Relaxed crystal structures

MgCN2 (I-42d), relaxed in HSE06:
{"group": "I-42d", "cell": {"a": 4.444, "c": 6.096}, "sites": [["Mg", "4a", 0, 0, 0], ["C", "4b", 0, 0, 0.5], ["N", "8d", 0.3531, 0.25, 0.125]]}

Be3MoN4 (P-43m), relaxed in HSE06:
{"group": "P-43m", "cell": {"a": 4.123}, "sites": [["Mo", "1a", 0, 0, 0], ["Be", "3c", 0, 0.5, 0.5], ["N", "4e", 0.2574, 0.2574, 0.2574]]}
